Relaxed structures: P6/mmm MgB2(0001) on Fm-3m ThO2(111)

7 cells of MgB2(0001) on 4 of ThO2(111), with [1-540] along [10-1]; the film is strained by −2.6% and −2.6% in the plane and +0.4% along its normal. The learned potential PET-MAD placed the film on the substrate, for up to three pairs of terminations. DFT then relaxed up to 6 Å on each side of the interface, with the rest of the substrate held and the rest of the film rigid, and the same atoms of each slab alone.

The interface (56 B, 28 Mg, 48 O and 24 Th atoms), relaxed in r2SCAN+rVV10:
156
Lattice="7.9049 0 0 -3.9524 6.8458 0 0 0 44.8" pbc="T T F"
O 3.948 0.001 6.704
O 7.9 0.001 6.704
O 1.972 3.424 6.704
O 5.924 3.424 6.704
Th 1.973 1.14 7.439
Th 5.926 1.14 7.439
Th -0.003 4.563 7.439
Th 3.95 4.563 7.439
O -0.001 2.284 8.28
O 3.951 2.284 8.28
O -1.977 5.707 8.28
O 1.975 5.707 8.28
O 1.976 1.141 9.79
O 5.929 1.141 9.79
O 0 4.563 9.79
O 3.953 4.563 9.79
Th -0.002 2.282 10.608
Th 3.95 2.282 10.608
Th -1.978 5.705 10.608
Th 1.974 5.705 10.608
O 0 0 11.425
O 3.952 0 11.425
O -1.976 3.423 11.425
O 1.976 3.423 11.425
O 0 2.282 13.039
O 3.952 2.282 13.039
O -1.976 5.705 13.039
O 1.976 5.705 13.039
Th 0 0 13.845
Th 3.952 0 13.845
Th -1.976 3.423 13.845
Th 1.976 3.423 13.845
O 1.976 1.141 14.652
O 5.929 1.141 14.652
O 0 4.564 14.652
O 3.952 4.564 14.652
O 0 0 16.266
O 3.952 0 16.266
O -1.976 3.423 16.266
O 1.976 3.423 16.266
Th 1.976 1.141 17.073
Th 5.929 1.141 17.073
Th 0 4.564 17.073
Th 3.952 4.564 17.073
O 0 2.282 17.879
O 3.952 2.282 17.879
O -1.976 5.705 17.879
O 1.976 5.705 17.879
O 1.975 1.139 19.479
O 5.93 1.12 19.489
O 0.017 4.575 19.492
O 3.935 4.575 19.49
Th -0.005 2.281 20.286
Th 3.955 2.285 20.284
Th -1.975 5.702 20.288
Th 1.976 5.705 20.316
O 5.926 3.42 21.001
O 0.008 0.001 21.131
O 3.948 0.011 21.124
O 1.974 3.411 21.12
O -0.133 2.352 22.705
O 4.069 2.375 22.711
O -1.957 5.553 22.708
O 1.973 5.694 22.759
O 1.975 1.136 23.436
Th 0.053 0.035 23.538
Th 3.894 0.032 23.528
Th 1.982 3.348 23.517
Th -1.976 3.423 23.48
O 5.926 1.159 24.625
O 3.972 4.552 24.65
O -0.013 4.562 24.672
B 6.611 1.888 25.811
B -1.007 4.776 25.818
B 5.294 0.425 25.861
B 4.272 3.618 25.852
B 0.984 4.386 25.865
B 3.642 5.477 25.891
B 1.987 5.711 26
B 3.652 0.832 26.127
B 0.333 1.467 26.078
B 3.079 2.434 26.134
B -1.97 3.425 26.1
B -1.416 6.407 26.127
B 1.418 2.75 26.171
B -3.069 6.693 26.156
Mg 7.056 0.178 27.789
Mg 1.979 1.145 27.832
Mg 4.807 2.119 27.799
Mg -0.281 3.095 27.803
Mg 2.554 4.073 27.804
Mg -2.541 5.05 27.802
Mg 0.28 6.028 27.8
B 5.346 0.469 29.541
B 6.511 1.808 29.545
B 5.912 3.399 29.548
B 0.828 4.376 29.545
B -0.829 4.746 29.548
B 1.992 5.723 29.53
B 3.686 0.834 29.588
B 0.266 1.445 29.583
B 3.09 2.423 29.605
B 1.424 2.786 29.596
B 4.246 3.763 29.568
B 3.659 5.36 29.561
B -1.427 6.336 29.591
B -3.09 6.698 29.601
Mg 7.06 0.16 31.333
Mg 1.978 1.138 31.333
Mg 4.801 2.116 31.333
Mg -0.281 3.094 31.333
Mg 2.543 4.072 31.333
Mg -2.539 5.05 31.333
Mg 0.284 6.028 31.333
B 5.366 0.486 33.087
B 3.672 0.812 33.087
B 0.284 1.464 33.087
B 6.495 1.79 33.087
B 3.107 2.442 33.087
B 1.413 2.768 33.087
B -1.974 3.42 33.087
B 4.237 3.746 33.087
B 0.849 4.398 33.087
B -0.845 4.724 33.087
B 3.672 5.376 33.087
B 1.978 5.702 33.087
B -1.41 6.354 33.087
B -3.104 6.68 33.087
Mg 7.06 0.163 34.793
Mg 1.978 1.141 34.793
Mg 4.801 2.119 34.793
Mg -0.281 3.097 34.793
Mg 2.542 4.075 34.793
Mg -2.539 5.053 34.793
Mg 0.284 6.031 34.793
B 5.367 0.486 36.538
B 3.673 0.812 36.539
B 0.285 1.464 36.538
B 6.496 1.79 36.539
B 3.109 2.442 36.538
B 1.414 2.768 36.539
B -1.973 3.42 36.538
B 4.238 3.746 36.539
B 0.85 4.398 36.538
B -0.844 4.724 36.539
B 3.673 5.376 36.538
B 1.979 5.702 36.539
B -1.409 6.354 36.538
B -3.103 6.68 36.539
Mg 7.061 0.161 38.236
Mg 1.98 1.139 38.236
Mg 4.803 2.117 38.236
Mg -0.279 3.095 38.236
Mg 2.544 4.073 38.236
Mg -2.537 5.051 38.236
Mg 0.286 6.029 38.236

The strained slab of P6/mmm MgB2(0001) alone (56 B and 28 Mg atoms), relaxed in r2SCAN+rVV10:
84
Lattice="7.9049 0 0 -3.9524 6.8458 0 0 0 25.6" pbc="T T F"
B 7.044 0.222 6.442
B 0.24 1.486 6.741
B 6.448 1.815 6.747
B 4.392 3.339 6.696
B -3.099 6.789 6.72
B 5.361 0.496 6.768
B 3.618 0.791 6.767
B 3.083 2.442 6.798
B 1.437 2.789 6.787
B -1.917 3.465 6.78
B 0.912 4.41 6.84
B 1.914 5.776 6.766
B -1.479 6.327 6.795
B -0.811 4.75 6.853
Mg -0.275 3.115 8.549
Mg 2.564 4.054 8.522
Mg -2.552 5.037 8.502
Mg 1.974 1.131 8.556
Mg 4.801 2.083 8.638
Mg 0.265 6.028 8.559
Mg 7.058 0.155 8.76
B 0.276 1.448 10.342
B 6.512 1.811 10.345
B 1.433 2.787 10.331
B 5.913 3.403 10.349
B 4.254 3.754 10.33
B 0.829 4.375 10.347
B -0.834 4.738 10.348
B 3.656 5.343 10.31
B 1.98 5.703 10.342
B -3.08 6.693 10.348
B 5.341 0.457 10.362
B 3.679 0.822 10.356
B 3.087 2.419 10.352
B -1.435 6.325 10.355
Mg 7.055 0.16 12.111
Mg 1.973 1.137 12.111
Mg 4.797 2.115 12.111
Mg -0.285 3.094 12.111
Mg 2.538 4.071 12.111
Mg -2.544 5.049 12.111
Mg 0.28 6.027 12.111
B 5.361 0.485 13.865
B 3.667 0.811 13.865
B 0.28 1.463 13.865
B 6.49 1.79 13.865
B 3.103 2.442 13.865
B 1.409 2.767 13.865
B 5.926 3.419 13.865
B 4.232 3.745 13.865
B 0.844 4.397 13.865
B -0.85 4.723 13.865
B 3.667 5.375 13.865
B 1.973 5.701 13.865
B -1.414 6.353 13.865
B -3.108 6.679 13.865
Mg 7.055 0.163 15.571
Mg 1.973 1.141 15.571
Mg 4.796 2.119 15.571
Mg -0.285 3.097 15.571
Mg 2.538 4.075 15.571
Mg -2.544 5.053 15.571
Mg 0.279 6.031 15.571
B 5.362 0.486 17.317
B 3.668 0.812 17.317
B 0.281 1.464 17.317
B 6.492 1.79 17.317
B 3.104 2.442 17.317
B 1.41 2.768 17.317
B 5.927 3.42 17.317
B 4.233 3.746 17.317
B 0.845 4.398 17.317
B -0.849 4.724 17.317
B 3.669 5.376 17.317
B 1.975 5.702 17.317
B -1.413 6.354 17.317
B -3.107 6.68 17.317
Mg 7.057 0.161 19.015
Mg 1.975 1.139 19.015
Mg 4.798 2.117 19.015
Mg -0.283 3.095 19.015
Mg 2.54 4.073 19.015
Mg -2.542 5.051 19.015
Mg 0.281 6.029 19.015

The interface (56 B, 28 Mg, 48 O and 24 Th atoms), relaxed in r2SCAN+rVV10:
156
Lattice="7.9049 0 0 -3.9524 6.8458 0 0 0 46.08" pbc="T T F"
O 3.948 0.001 6.992
O 7.9 0.001 6.992
O 1.972 3.424 6.992
O 5.924 3.424 6.992
Th 1.973 1.14 7.728
Th 5.926 1.14 7.728
Th -0.003 4.563 7.728
Th 3.95 4.563 7.728
O -0.001 2.284 8.569
O 3.951 2.284 8.569
O -1.977 5.707 8.569
O 1.975 5.707 8.569
O 1.976 1.141 10.079
O 5.929 1.141 10.079
O 0 4.563 10.079
O 3.953 4.563 10.079
Th -0.002 2.282 10.897
Th 3.95 2.282 10.897
Th -1.978 5.705 10.897
Th 1.974 5.705 10.897
O 0 0 11.714
O 3.952 0 11.714
O -1.976 3.423 11.714
O 1.976 3.423 11.714
O 0 2.282 13.327
O 3.952 2.282 13.327
O -1.976 5.705 13.327
O 1.976 5.705 13.327
Th 0 0 14.134
Th 3.952 0 14.134
Th -1.976 3.423 14.134
Th 1.976 3.423 14.134
O 1.976 1.141 14.941
O 5.929 1.141 14.941
O 0 4.564 14.941
O 3.952 4.564 14.941
O 0 0 16.554
O 3.952 0 16.554
O -1.976 3.423 16.554
O 1.976 3.423 16.554
Th 1.976 1.141 17.361
Th 5.929 1.141 17.361
Th 0 4.564 17.361
Th 3.952 4.564 17.361
O 0 2.282 18.168
O 3.952 2.282 18.168
O -1.976 5.705 18.168
O 1.976 5.705 18.168
O 2.006 1.127 19.778
O 5.897 1.131 19.773
O -0.006 4.592 19.768
O 3.956 4.559 19.794
Th -0.003 2.286 20.546
Th 3.951 2.288 20.591
Th -1.992 5.696 20.602
Th 1.993 5.698 20.597
O -0.005 0.047 21.331
O -1.94 3.408 21.388
O 1.929 3.418 21.365
O 0.006 6.821 21.475
O 3.91 2.442 22.946
O 0.056 2.227 22.967
O -2.225 5.646 23.04
O 2.264 5.585 23.026
Th -0.005 0.119 23.787
Th -1.944 3.376 23.806
Th 1.913 3.385 23.767
Th 0.004 6.832 23.811
O 0.003 4.601 24.064
O 5.866 1.137 24.34
O 2.084 1.147 24.613
O 4.414 3.47 25.746
Mg 2.125 0.835 26.795
Mg 5.014 1.906 26.962
Mg -2.391 4.777 27.026
Mg -0.038 2.85 27.08
Mg 2.849 3.873 27.071
Mg 0.494 5.761 27.088
Mg 3.298 6.754 27.158
B 3.9 0.598 28.741
B 3.305 2.171 28.737
B 1.653 2.538 28.738
B 5.558 0.232 28.781
B 0.496 1.204 28.776
B 6.721 1.568 28.772
B -1.785 3.157 28.774
B 4.472 3.521 28.82
B 1.053 4.138 28.781
B -0.62 4.506 28.78
B 3.875 5.109 28.819
B 2.207 5.473 28.809
B -1.221 6.091 28.785
B -2.856 6.463 28.788
Mg 2.195 0.899 30.54
Mg -0.064 2.849 30.545
Mg 5.014 1.87 30.551
Mg 2.758 3.828 30.558
Mg -2.322 4.808 30.56
Mg 0.494 5.785 30.553
Mg 3.323 6.767 30.556
B 5.58 0.242 32.309
B 3.886 0.568 32.309
B 0.499 1.22 32.309
B 6.71 1.546 32.309
B 3.322 2.198 32.309
B 1.628 2.524 32.309
B -1.76 3.176 32.309
B 4.451 3.502 32.309
B 1.063 4.154 32.309
B -0.631 4.48 32.309
B 3.886 5.132 32.309
B 2.192 5.458 32.309
B -1.195 6.11 32.309
B -2.889 6.436 32.309
Mg 2.192 0.894 34.062
Mg 5.016 1.872 34.062
Mg -0.066 2.85 34.062
Mg 2.757 3.828 34.062
Mg -2.325 4.806 34.062
Mg 0.499 5.784 34.062
Mg 3.322 6.762 34.062
B 5.582 0.239 35.781
B 3.888 0.567 35.78
B 0.5 1.217 35.781
B 6.712 1.544 35.78
B 3.323 2.195 35.781
B 1.63 2.522 35.78
B -1.758 3.173 35.781
B 4.453 3.5 35.78
B 1.065 4.151 35.781
B -0.629 4.478 35.78
B 3.888 5.129 35.781
B 2.195 5.456 35.78
B -1.194 6.107 35.781
B -2.887 6.434 35.78
Mg 2.192 0.899 37.541
Mg 5.015 1.877 37.541
Mg -0.067 2.855 37.541
Mg 2.757 3.833 37.541
Mg -2.325 4.811 37.541
Mg 0.498 5.789 37.541
Mg 3.321 6.767 37.541
B 5.585 0.25 39.231
B 3.89 0.576 39.234
B 0.503 1.228 39.231
B 6.713 1.554 39.234
B 3.326 2.206 39.231
B 1.632 2.531 39.234
B -1.756 3.184 39.231
B 4.455 3.51 39.234
B 1.068 4.162 39.231
B -0.627 4.487 39.234
B 3.891 5.14 39.231
B 2.196 5.465 39.234
B -1.191 6.118 39.231
B -2.885 6.443 39.234

The strained slab of P6/mmm MgB2(0001) alone (56 B and 28 Mg atoms), relaxed in r2SCAN+rVV10:
84
Lattice="7.9049 0 0 -3.9524 6.8458 0 0 0 25.6" pbc="T T F"
Mg 2.177 0.884 6.664
Mg 5 1.861 6.664
Mg -0.082 2.84 6.664
Mg 2.742 3.817 6.664
Mg -2.34 4.795 6.664
Mg 0.483 5.774 6.665
Mg 3.306 6.752 6.664
B 5.548 0.215 8.388
B 3.887 0.574 8.388
B 0.467 1.193 8.388
B 6.711 1.552 8.388
B 3.29 2.17 8.388
B 1.629 2.53 8.388
B -1.792 3.149 8.388
B 4.452 3.508 8.388
B 1.031 4.127 8.388
B -0.629 4.486 8.388
B 3.855 5.105 8.388
B 2.194 5.464 8.388
B -1.228 6.083 8.388
B -2.889 6.442 8.388
Mg 2.177 0.884 10.166
Mg 5 1.862 10.166
Mg -0.082 2.84 10.166
Mg 2.741 3.817 10.166
Mg -2.34 4.795 10.166
Mg 0.483 5.774 10.166
Mg 3.306 6.752 10.166
B 5.564 0.232 11.912
B 3.87 0.557 11.912
B 0.483 1.21 11.912
B 6.694 1.536 11.912
B 3.306 2.188 11.912
B 1.612 2.514 11.912
B -1.776 3.165 11.912
B 4.435 3.491 11.912
B 1.047 4.143 11.912
B -0.647 4.47 11.912
B 3.87 5.121 11.912
B 2.177 5.447 11.912
B -1.211 6.099 11.912
B -2.905 6.425 11.912
Mg 2.177 0.883 13.666
Mg 5 1.861 13.666
Mg -0.082 2.84 13.666
Mg 2.741 3.817 13.666
Mg -2.341 4.795 13.666
Mg 0.483 5.773 13.666
Mg 3.306 6.751 13.666
B 5.566 0.228 15.385
B 3.873 0.556 15.384
B 0.484 1.206 15.385
B 6.696 1.534 15.384
B 3.308 2.184 15.385
B 1.614 2.512 15.384
B -1.774 3.163 15.385
B 4.437 3.49 15.384
B 1.049 4.14 15.385
B -0.645 4.468 15.384
B 3.872 5.118 15.385
B 2.179 5.446 15.384
B -1.21 6.096 15.385
B -2.903 6.424 15.384
Mg 2.176 0.888 17.145
Mg 4.999 1.866 17.145
Mg -0.082 2.844 17.145
Mg 2.741 3.822 17.145
Mg -2.341 4.8 17.145
Mg 0.482 5.778 17.145
Mg 3.305 6.756 17.145
B 5.569 0.239 18.835
B 3.874 0.565 18.838
B 0.487 1.217 18.835
B 6.697 1.543 18.838
B 3.31 2.195 18.835
B 1.616 2.521 18.838
B -1.772 3.173 18.835
B 4.439 3.499 18.838
B 1.052 4.151 18.835
B -0.643 4.477 18.838
B 3.875 5.129 18.835
B 2.18 5.455 18.838
B -1.207 6.107 18.835
B -2.901 6.433 18.838
